Relaxed surfaces of Fe3Pd (Fm-3m)

Miller indices refer to the conventional cell with roughly a = 5.9 Å. A slab's termination, or an adsorbate's site, needn't be the most stable one. Unless it was free, the lattice is the bulk crystal's, which may come from another functional.

A (110) slab (12 Fe and 4 Pd atoms, net moment 36.1 μB), relaxed in RPBE:
16
Lattice="4.2349 0 0 0 5.989 0 0 0 20.6323" pbc="T T F"
Pd 0 2.995 7.082
Fe 0 0 7.241
Fe 2.117 1.442 7.189
Fe 2.117 4.547 7.189
Fe 0 1.502 9.196
Fe 2.117 2.995 9.223
Fe 0 4.487 9.196
Pd 2.117 0 9.34
Pd 0 2.995 11.292
Fe 0 0 11.41
Fe 2.117 1.492 11.436
Fe 2.117 4.497 11.436
Fe 0 1.553 13.444
Fe 2.117 2.995 13.391
Fe 0 4.436 13.444
Pd 2.117 0 13.551

A (110) slab with H added as an adsorbate (24 Fe, 1 H and 8 Pd atoms, net moment 72.2 μB), relaxed in RPBE with the first 16 atoms held:
33
Lattice="4.2349 5.989 0 -4.2349 5.989 0 0 0 20.6323" pbc="T T F"
Pd 0 2.995 5.832
Pd 0 8.984 5.832
Fe -2.117 4.547 5.939
Fe 2.117 4.547 5.939
Fe -2.117 7.431 5.939
Fe 2.117 7.431 5.939
Fe 0 0 5.991
Fe 0 5.989 5.991
Fe 0 1.502 7.946
Fe 0 4.487 7.946
Fe 0 7.491 7.946
Fe 0 10.476 7.946
Fe -2.117 2.995 7.973
Fe 2.117 2.995 7.973
Pd -2.117 5.989 8.09
Pd 2.117 5.989 8.09
Pd 0.004 2.995 10.034
Pd -0.005 8.984 10.05
Fe 0.001 0.003 10.177
Fe -2.114 4.492 10.185
Fe 2.121 4.496 10.185
Fe 0.001 5.986 10.177
Fe -2.114 7.482 10.185
Fe 2.121 7.486 10.185
Fe 2.111 2.995 12.148
Fe 2.103 8.984 12.139
Fe 0.008 1.547 12.233
Fe 0.008 4.442 12.233
Fe -0.004 7.532 12.206
Fe -0.004 10.435 12.206
Pd -2.107 5.971 12.287
Pd 2.128 6.007 12.287
H 0.643 2.993 13.15

A (110) slab with H added as an adsorbate (24 Fe, 1 H and 8 Pd atoms, net moment 72.2 μB), relaxed in RPBE with the first 16 atoms held:
33
Lattice="4.2349 5.989 0 -4.2349 5.989 0 0 0 20.6323" pbc="T T F"
Pd 0 2.995 5.832
Pd 0 8.984 5.832
Fe -2.117 4.547 5.939
Fe 2.117 4.547 5.939
Fe -2.117 7.431 5.939
Fe 2.117 7.431 5.939
Fe 0 0 5.991
Fe 0 5.989 5.991
Fe 0 1.502 7.946
Fe 0 4.487 7.946
Fe 0 7.491 7.946
Fe 0 10.476 7.946
Fe -2.117 2.995 7.973
Fe 2.117 2.995 7.973
Pd -2.117 5.989 8.09
Pd 2.117 5.989 8.09
Pd 0.006 2.99 10.044
Pd 0.001 8.98 10.046
Fe -2.111 4.491 10.166
Fe 2.125 4.487 10.188
Fe -4.233 5.986 10.165
Fe 0.01 5.986 10.161
Fe -2.109 7.469 10.207
Fe 2.126 7.482 10.187
Fe -2.106 8.974 12.149
Fe 0.001 1.55 12.196
Fe -2.12 3.019 12.154
Fe 0.041 4.423 12.2
Fe 0.017 7.521 12.2
Fe 0.012 10.399 12.227
Pd -2.09 5.966 12.325
Pd 2.139 5.982 12.289
H -2.7 4.336 13.204

A (110) slab with H added as an adsorbate (24 Fe, 1 H and 8 Pd atoms, net moment 72.2 μB), relaxed in RPBE with the first 16 atoms held:
33
Lattice="4.2349 5.989 0 -4.2349 5.989 0 0 0 20.6323" pbc="T T F"
Pd 0 2.995 5.832
Pd 0 8.984 5.832
Fe -2.117 4.547 5.939
Fe 2.117 4.547 5.939
Fe -2.117 7.431 5.939
Fe 2.117 7.431 5.939
Fe 0 0 5.991
Fe 0 5.989 5.991
Fe 0 1.502 7.946
Fe 0 4.487 7.946
Fe 0 7.491 7.946
Fe 0 10.476 7.946
Fe -2.117 2.995 7.973
Fe 2.117 2.995 7.973
Pd -2.117 5.989 8.09
Pd 2.117 5.989 8.09
Pd 0.001 2.996 10.05
Pd -0.001 8.985 10.05
Fe -0.002 0.004 10.167
Fe -2.117 4.496 10.195
Fe 2.117 4.503 10.175
Fe 0.002 5.993 10.167
Fe -2.117 7.482 10.163
Fe 2.117 7.491 10.188
Fe -2.117 2.994 12.144
Fe 2.117 2.994 12.133
Fe 0.011 1.575 12.239
Fe 0.011 4.442 12.207
Fe -0.011 7.564 12.239
Fe -0.011 10.431 12.207
Pd -2.117 5.985 12.326
Pd 2.117 6 12.286
H -2.117 7.593 13.205

A (110) slab (24 Fe and 8 Pd atoms, net moment 72.5 μB), relaxed in RPBE with the first 16 atoms held:
32
Lattice="4.2349 5.989 0 -4.2349 5.989 0 0 0 20.6323" pbc="T T F"
Pd 0 2.995 5.832
Pd 0 8.984 5.832
Fe -2.117 4.547 5.939
Fe 2.117 4.547 5.939
Fe -2.117 7.431 5.939
Fe 2.117 7.431 5.939
Fe 0 0 5.991
Fe 0 5.989 5.991
Fe 0 1.502 7.946
Fe 0 4.487 7.946
Fe 0 7.491 7.946
Fe 0 10.476 7.946
Fe -2.117 2.995 7.973
Fe 2.117 2.995 7.973
Pd -2.117 5.989 8.09
Pd 2.117 5.989 8.09
Pd 0.003 2.995 10.047
Pd 0.001 8.984 10.046
Fe -2.115 4.497 10.187
Fe 2.119 4.498 10.189
Fe -4.233 5.989 10.164
Fe 0.002 5.989 10.164
Fe -2.116 7.48 10.189
Fe 2.119 7.481 10.187
Fe -2.113 2.995 12.142
Fe -2.114 8.984 12.143
Fe 0.005 1.554 12.201
Fe 0.005 4.435 12.201
Fe 0.003 7.543 12.201
Fe 0.003 10.424 12.201
Pd -2.113 5.986 12.301
Pd 2.122 5.992 12.301
